Relaxed structures from a DFT study of a free-standing 0.78 nm thick (001) film of MoSi2 (I4/mmm); 6 atomic layers, both faces Si-terminated and cut 1.29 Å above the next Mo layer, with 9.7 H atoms/nm² adsorbed in an ordered layer on the top face

They can include metastable forms, forms that only their symmetry keeps from distorting, and reference structures, such as a clean host or a free molecule. Many lattices were held, and may come from another functional.

A film (1 H, 2 Mo and 4 Si atoms), relaxed in PBEsol:
7
Lattice="3.2033 0 0 0 3.2033 0 0 0 21.5" pbc="T T F"
Si 1.614 1.606 7.486
Mo 0.011 0.004 8.672
Si 1.612 1.605 9.981
Si 0.006 0.004 11.275
Mo 1.61 1.605 12.5
H 0.007 1.618 13.449
Si 3.181 0.013 14.241

A film (1 H, 2 Mo and 4 Si atoms), relaxed in PBEsol:
7
Lattice="3.2033 0 0 0 3.2033 0 0 0 21.5" pbc="T T F"
Si 1.606 1.605 7.545
Mo 0.004 0.004 8.76
Si 1.606 1.605 10.036
Si 0.004 0.003 11.325
Mo 1.605 1.604 12.653
Si 0.003 0.001 13.838
H 1.612 1.633 14.456

A film (1 H, 2 Mo and 4 Si atoms), relaxed in PBEsol:
7
Lattice="3.2033 0 0 0 3.2033 0 0 0 21.5" pbc="T T F"
Si 1.513 1.593 7.517
Mo 3.117 3.196 8.73
Si 1.516 1.595 10.009
Si 3.124 3.202 11.295
Mo 1.518 1.599 12.619
Si 3.133 0.009 13.81
H 1.329 1.403 14.408

A film (1 H, 2 Mo and 4 Si atoms), relaxed in PBEsol:
7
Lattice="3.2033 0 0 0 3.2033 0 0 0 21.5" pbc="T T F"
Si 1.683 1.685 7.517
Mo 0.081 0.083 8.697
Si 1.683 1.685 10.009
Si 0.081 0.083 11.281
Mo 1.683 1.685 12.541
Si 0.081 0.083 13.877
H 0.081 0.083 15.385

A film (1 H, 2 Mo and 4 Si atoms), relaxed in r2SCAN:
7
Lattice="3.2033 0 0 0 3.2033 0 0 0 21.5" pbc="T T F"
Si 1.683 1.685 7.51
Mo 0.081 0.083 8.705
Si 1.683 1.685 10.01
Si 0.081 0.083 11.288
Mo 1.683 1.685 12.548
Si 0.081 0.083 13.877
H 0.081 0.083 15.37
